Relaxed crystal structures

Na2BaO (P4/nmm), relaxed in r2SCAN:
{"group": "P4/nmm", "origin": 2, "cell": {"a": 3.891, "c": 15.456}, "sites": [["Ba", "2c", 0.25, 0.25, 0.0882], ["O", "2c", 0.25, 0.25, 0.9189], ["Na", "2c", 0.25, 0.25, 0.7473], ["Na", "2c", 0.25, 0.25, 0.4135]]}

Na2BaO (I4/mmm), relaxed in r2SCAN:
{"group": "I4/mmm", "cell": {"a": 3.909, "c": 45.415}, "sites": [["Ba", "2a", 0, 0, 0], ["O", "2b", 0, 0, 0.5], ["O", "4e", 0, 0, 0.0596], ["Ba", "4e", 0, 0, 0.4395], ["Na", "4e", 0, 0, 0.1154], ["Na", "4e", 0, 0, 0.332], ["Na", "4e", 0, 0, 0.2233]]}

BaCu2O (P4/nmm), relaxed in r2SCAN:
{"group": "P4/nmm", "origin": 2, "cell": {"a": 3.968, "c": 8.935}, "sites": [["Ba", "2c", 0.25, 0.25, 0.1593], ["O", "2c", 0.25, 0.25, 0.8634], ["Cu", "2c", 0.25, 0.25, 0.6508], ["Cu", "2b", 0.75, 0.25, 0.5]]}

K2BaO (Cmcm), relaxed in r2SCAN:
{"group": "Cmcm", "cell": {"a": 5.412, "b": 54.19, "c": 5.42}, "sites": [["O", "4c", 0, 0.0251, 0.25], ["O", "4c", 0, 0.4809, 0.25], ["Ba", "4c", 0, 0.9753, 0.25], ["Ba", "4c", 0, 0.5266, 0.25], ["K", "4c", 0, 0.0807, 0.25], ["K", "4c", 0, 0.3717, 0.25], ["K", "4c", 0, 0.1767, 0.25], ["K", "4c", 0, 0.2746, 0.25]]}

Na2BaO (P4/nmm), relaxed in r2SCAN:
{"group": "P4/nmm", "origin": 2, "cell": {"a": 3.916, "c": 45.76}, "sites": [["Ba", "2c", 0.25, 0.25, 0.0302], ["O", "2c", 0.25, 0.25, 0.9704], ["O", "2c", 0.25, 0.25, 0.0922], ["Ba", "2c", 0.25, 0.25, 0.909], ["Ba", "2c", 0.25, 0.25, 0.1508], ["O", "2c", 0.25, 0.25, 0.8505], ["Na", "2c", 0.25, 0.25, 0.795], ["Na", "2c", 0.25, 0.25, 0.2571], ["Na", "2c", 0.25, 0.25, 0.6885], ["Na", "2c", 0.25, 0.25, 0.3657], ["Na", "2c", 0.25, 0.25, 0.5805], ["Na", "2c", 0.25, 0.25, 0.4729]]}

K2BaO (P4/nmm), relaxed in r2SCAN:
{"group": "P4/nmm", "origin": 2, "cell": {"a": 5.43, "c": 39.939}, "sites": [["O", "2a", 0.75, 0.25, 0], ["Ba", "2c", 0.25, 0.25, 1.002], ["O", "2c", 0.25, 0.25, 0.0763], ["O", "2c", 0.25, 0.25, 0.9387], ["Ba", "4f", 0.75, 0.25, 0.0701], ["K", "2c", 0.25, 0.25, 0.146], ["K", "2c", 0.25, 0.25, 0.7908], ["K", "2c", 0.25, 0.25, 0.2739], ["K", "2c", 0.25, 0.25, 0.6618], ["K", "2c", 0.25, 0.25, 0.4027], ["K", "2c", 0.25, 0.25, 0.5325]]}

Na2BaO (I4/mmm), relaxed in r2SCAN:
{"group": "I4/mmm", "cell": {"a": 3.913, "c": 76.331}, "sites": [["Ba", "2a", 0, 0, 0], ["O", "2b", 0, 0, 0.5], ["O", "4e", 0, 0, 0.0369], ["Ba", "4e", 0, 0, 0.4636], ["Ba", "4e", 0, 0, 0.0723], ["O", "4e", 0, 0, 0.4284], ["Na", "4e", 0, 0, 0.3951], ["Na", "4e", 0, 0, 0.1363], ["Na", "4e", 0, 0, 0.3309], ["Na", "4e", 0, 0, 0.2014], ["Na", "4e", 0, 0, 0.2664]]}

K5Ba3O3 (P4/nmm), relaxed in r2SCAN:
{"group": "P4/nmm", "origin": 2, "cell": {"a": 5.42, "c": 35.39}, "sites": [["O", "2a", 0.75, 0.25, 0], ["Ba", "2c", 0.25, 0.25, 0.0024], ["O", "2c", 0.25, 0.25, 0.0867], ["O", "2c", 0.25, 0.25, 0.931], ["Ba", "4f", 0.75, 0.25, 0.0792], ["K", "2c", 0.25, 0.25, 0.1651], ["K", "2c", 0.25, 0.25, 0.7625], ["K", "2c", 0.25, 0.25, 0.3137], ["K", "2c", 0.25, 0.25, 0.6112], ["K", "2c", 0.25, 0.25, 0.4631]]}

BaNb2O6 (P4/mmm), relaxed in r2SCAN:
{"group": "P4/mmm", "cell": {"a": 3.969, "c": 8.105}, "sites": [["Ba", "1c", 0.5, 0.5, 0], ["O", "1a", 0, 0, 0], ["Nb", "2g", 0, 0, 0.2653], ["O", "4i", 0, 0.5, 0.2428], ["O", "1b", 0, 0, 0.5]]}

BaTa2O6 (P4/mmm), relaxed in r2SCAN:
{"group": "P4/mmm", "cell": {"a": 3.966, "c": 8.086}, "sites": [["Ba", "1c", 0.5, 0.5, 0], ["O", "1a", 0, 0, 0], ["Ta", "2g", 0, 0, 0.265], ["O", "4i", 0, 0.5, 0.243], ["O", "1b", 0, 0, 0.5]]}

Na2BaO (P4/nmm), relaxed in r2SCAN:
{"group": "P4/nmm", "origin": 2, "cell": {"a": 3.914, "c": 30.351}, "sites": [["Ba", "2c", 0.25, 0.25, 0.046], ["O", "2c", 0.25, 0.25, 0.9518], ["O", "2c", 0.25, 0.25, 0.1337], ["Ba", "2c", 0.25, 0.25, 0.8638], ["Na", "2c", 0.25, 0.25, 0.2182], ["Na", "2c", 0.25, 0.25, 0.704], ["Na", "2c", 0.25, 0.25, 0.3785], ["Na", "2c", 0.25, 0.25, 0.5406]]}
